Relaxed structures: Cmce BaSiN2(010) on Fm-3m KCl(110)

2 cells of BaSiN2(010) on 3 of KCl(110), with [001] along [1-1-2]; the film is strained by +0.9% and −3.5% in the plane and +1.3% along its normal. The learned potential PET-MAD placed the film on the substrate, for up to three pairs of terminations. DFT then relaxed up to 6 Å on each side of the interface, with the rest of the substrate held and the rest of the film rigid, and the same atoms of each slab alone.

The interface (32 Ba, 27 Cl, 27 K, 64 N and 32 Si atoms), relaxed in r2SCAN+rVV10:
182
Lattice="4.4126 6.2403 0 -8.8252 6.2403 0 0 0 56" pbc="T T F"
Cl -4.405 3.118 7.464
Cl 0.008 3.118 7.464
K -4.417 6.239 7.517
K -0.004 6.239 7.517
K 4.409 6.239 7.517
Cl -4.405 9.358 7.464
K -2.202 3.123 9.593
Cl -6.62 6.243 9.601
Cl -2.208 6.243 9.601
Cl 2.205 6.243 9.601
K -6.614 9.363 9.593
K -2.202 9.363 9.593
K 0 0 11.835
Cl -4.413 3.12 11.835
Cl 0 3.12 11.835
K -4.413 6.24 11.835
K 0 6.24 11.835
Cl -4.413 9.361 11.835
K -2.206 3.12 14.041
K 2.206 3.12 14.041
Cl -6.619 6.24 14.041
Cl -2.206 6.24 14.041
Cl 2.206 6.24 14.041
K -2.206 9.361 14.041
K 0 0 16.248
Cl -4.413 3.12 16.248
Cl 0 3.12 16.248
K -4.413 6.24 16.248
K 0 6.24 16.248
Cl -4.413 9.361 16.248
K -2.206 3.12 18.454
K 2.206 3.12 18.454
Cl -6.619 6.24 18.454
Cl -2.206 6.24 18.454
Cl 2.206 6.24 18.454
K -2.206 9.361 18.454
Cl -4.388 3.105 20.591
Cl -0.007 3.094 20.624
Cl -4.452 9.38 20.646
K -4.385 6.245 20.7
K -0.007 6.216 20.689
K 4.392 6.236 20.691
K -2.165 9.337 22.703
K -2.205 3.094 22.79
K 2.105 3.091 22.876
Cl -6.528 6.228 22.948
Cl -2.161 6.226 22.971
Cl 2.016 6.199 23.081
Cl -4.416 3.372 24.829
Cl -4.346 9.272 24.793
K -4.388 12.167 24.813
Cl -0.144 2.721 24.959
K -4.194 6.389 25.329
K -0.324 6.566 25.451
Ba -6.849 7.741 27.346
Ba -2.46 4.131 27.434
Ba -2.064 9.694 27.352
Ba 2.438 6.55 27.604
N -2.267 6.954 27.952
N -4.88 5.748 28.081
N 0.324 8.236 28.105
N -0.077 5.39 28.153
N -4.068 11.513 28.228
N -0.362 2.516 28.282
N -4.418 8.615 28.28
N 2.182 3.933 28.397
Si -0.701 6.89 28.648
Si -3.829 7.071 28.649
Si 0.536 3.953 28.806
Si -5.001 10.107 28.811
Si -5.061 5.364 29.814
Si 0.531 8.604 29.826
Si -0.665 2.208 29.979
Si -3.78 11.852 29.951
N -4.47 3.862 30.344
N -2.302 2.23 30.447
N -4.011 6.681 30.368
N -0.486 7.259 30.375
N 0.241 3.635 30.533
N -6.598 5.523 30.517
N -4.728 10.457 30.519
N -0.02 0.786 30.638
Ba -1.99 5.067 31.227
Ba -6.317 8.228 31.194
Ba -2.533 8.945 31.201
Ba 1.86 5.779 31.254
Ba -0.326 2.708 33.158
Ba -4.739 5.829 33.158
Ba 0.26 8.198 33.156
Ba -4.152 11.318 33.156
N 2.17 3.893 33.903
N -2.598 4.164 33.927
N -0.033 5.456 33.906
N 2.533 6.743 33.927
N -2.243 7.013 33.903
N -7.011 7.284 33.927
N -4.446 8.576 33.906
N -1.879 9.863 33.927
Si 1.558 5.363 34.493
Si -1.625 5.545 34.493
Si -2.855 8.483 34.493
Si -6.038 8.665 34.493
Si -2.857 3.804 35.641
Si -7.269 6.925 35.641
Si 2.788 7.104 35.64
Si -1.625 10.225 35.64
N -0.034 0.78 36.232
N -2.245 2.332 36.227
N -4.447 3.9 36.232
N -1.881 5.183 36.206
N -6.658 5.452 36.227
N 1.817 5.723 36.206
N -6.293 8.303 36.206
N -2.596 8.843 36.206
Ba 0.259 3.519 36.977
Ba -4.154 6.639 36.977
Ba -0.326 7.389 36.976
Ba -4.739 10.51 36.976
Ba -2.533 4.269 38.915
Ba 2.467 6.638 38.913
Ba -6.945 7.389 38.915
Ba -1.946 9.758 38.913
N -0.392 2.603 39.684
N 2.173 3.896 39.663
N -0.036 5.453 39.66
N -4.805 5.724 39.684
N -2.24 7.016 39.663
N 0.327 8.303 39.684
N -4.449 8.573 39.66
N -4.085 11.423 39.684
Si 0.581 3.984 40.249
Si -0.648 6.923 40.249
Si -3.831 7.104 40.249
Si -5.061 10.043 40.249
Si -0.651 2.244 41.398
Si -5.063 5.364 41.398
Si 0.582 8.665 41.397
Si -3.831 11.785 41.397
N -0.039 0.772 41.984
N -2.241 2.34 41.989
N 0.326 3.623 41.962
N -4.451 3.892 41.984
N -6.653 5.46 41.989
N -4.087 6.743 41.962
N -0.389 7.283 41.963
N -4.802 10.403 41.963
Ba -1.947 5.079 42.734
Ba 1.88 5.829 42.733
Ba -6.36 8.199 42.734
Ba -2.533 8.95 42.733
Ba -0.331 2.694 44.666
Ba -4.744 5.815 44.666
Ba 0.27 8.226 44.661
Ba -4.143 11.347 44.661
N 2.174 3.902 45.371
N -2.586 4.19 45.439
N -0.032 5.462 45.372
N 2.522 6.737 45.437
N -2.239 7.022 45.371
N -6.999 7.31 45.439
N -4.444 8.582 45.372
N -1.89 9.857 45.437
Si 1.548 5.356 45.986
Si -1.611 5.569 45.987
Si -2.864 8.476 45.986
Si -6.024 8.69 45.987
Si -2.832 3.843 47.158
Si -7.245 6.963 47.158
Si 2.767 7.081 47.157
Si -1.646 10.201 47.157
N -0.033 0.785 47.685
N -2.243 2.339 47.686
N -4.446 3.905 47.685
N -1.855 5.228 47.71
N -6.656 5.459 47.686
N 1.79 5.697 47.711
N -6.268 8.349 47.71
N -2.623 8.817 47.711
Ba 0.16 3.39 48.513
Ba -4.253 6.511 48.513
Ba -0.221 7.537 48.519
Ba -4.634 10.657 48.519

The strained slab of Cmce BaSiN2(010) alone (32 Ba, 64 N and 32 Si atoms), relaxed in r2SCAN+rVV10:
128
Lattice="4.4126 6.2403 0 -8.8252 6.2403 0 0 0 34.56" pbc="T T F"
Ba -2.444 4.382 6.808
Ba 2.374 6.515 6.808
Ba -6.857 7.502 6.808
Ba -2.038 9.635 6.808
N -0.416 2.57 7.514
N -4.829 5.69 7.514
N 0.347 8.326 7.514
N -4.065 11.446 7.514
N 2.172 3.889 7.554
N -0.035 5.448 7.551
N -2.241 7.009 7.554
N -4.448 8.568 7.551
Si 0.56 3.951 8.069
Si -0.63 6.946 8.069
Si -3.852 7.071 8.069
Si -5.042 10.066 8.069
Si -0.658 2.226 9.238
Si -5.071 5.346 9.238
Si 0.59 8.67 9.238
Si -3.822 11.79 9.238
N -0.033 0.768 9.835
N -2.241 2.326 9.838
N 0.314 3.602 9.793
N -4.446 3.888 9.835
N -6.653 5.447 9.838
N -4.099 6.722 9.793
N -0.382 7.294 9.793
N -4.795 10.414 9.793
Ba -1.942 5.094 10.565
Ba 1.873 5.8 10.565
Ba -6.354 8.214 10.565
Ba -2.539 8.92 10.565
Ba -0.327 2.701 12.494
Ba -4.74 5.821 12.494
Ba 0.259 8.19 12.492
Ba -4.153 11.31 12.492
N 2.169 3.885 13.238
N -0.034 5.449 13.242
N -2.244 7.005 13.238
N -4.447 8.569 13.242
N -2.599 4.156 13.263
N 2.532 6.735 13.263
N -7.012 7.276 13.263
N -1.88 9.855 13.263
Si 1.557 5.355 13.828
Si -1.626 5.537 13.828
Si -2.856 8.475 13.828
Si -6.039 8.657 13.828
Si -2.858 3.797 14.977
Si -7.27 6.917 14.977
Si 2.787 7.097 14.976
Si -1.626 10.217 14.976
N -1.882 5.175 15.541
N 1.816 5.715 15.542
N -6.294 8.295 15.541
N -2.597 8.835 15.542
N -0.036 0.772 15.568
N -2.246 2.324 15.562
N -4.448 3.892 15.568
N -6.659 5.444 15.562
Ba 0.258 3.511 16.313
Ba -4.155 6.631 16.313
Ba -0.327 7.382 16.312
Ba -4.74 10.502 16.312
Ba 2.466 6.63 18.248
Ba -1.947 9.75 18.248
Ba -2.534 4.261 18.25
Ba -6.946 7.381 18.25
N -0.393 2.596 19.019
N 2.172 3.889 18.998
N -0.037 5.445 18.995
N -4.806 5.716 19.019
N -2.241 7.009 18.998
N 0.326 8.295 19.019
N -4.45 8.565 18.995
N -4.086 11.415 19.019
Si 0.58 3.977 19.585
Si -0.649 6.915 19.585
Si -3.832 7.097 19.585
Si -5.062 10.036 19.585
Si -0.652 2.236 20.733
Si -5.064 5.357 20.733
Si 0.581 8.657 20.733
Si -3.832 11.777 20.733
N -0.04 0.764 21.319
N -2.242 2.332 21.325
N 0.325 3.615 21.298
N -4.452 3.884 21.319
N -6.654 5.452 21.325
N -4.088 6.735 21.298
N -0.39 7.275 21.298
N -4.803 10.395 21.298
Ba -1.948 5.071 22.07
Ba 1.879 5.822 22.069
Ba -6.361 8.191 22.07
Ba -2.534 8.942 22.069
Ba -0.332 2.687 24.002
Ba -4.745 5.807 24.002
Ba 0.269 8.219 23.997
Ba -4.144 11.339 23.997
N 2.173 3.894 24.706
N -0.033 5.454 24.708
N -2.24 7.014 24.706
N -4.445 8.574 24.708
N -2.587 4.182 24.774
N 2.521 6.729 24.772
N -7 7.302 24.774
N -1.891 9.849 24.772
Si 1.547 5.348 25.321
Si -1.612 5.562 25.322
Si -2.865 8.468 25.321
Si -6.025 8.682 25.322
Si -2.833 3.835 26.494
Si -7.246 6.955 26.494
Si 2.766 7.073 26.493
Si -1.647 10.194 26.493
N -0.034 0.777 27.021
N -2.244 2.332 27.022
N -4.447 3.897 27.021
N -1.856 5.221 27.046
N -6.657 5.452 27.022
N 1.789 5.689 27.047
N -6.269 8.341 27.046
N -2.624 8.809 27.047
Ba 0.159 3.383 27.848
Ba -4.254 6.503 27.848
Ba -0.222 7.529 27.854
Ba -4.635 10.649 27.854
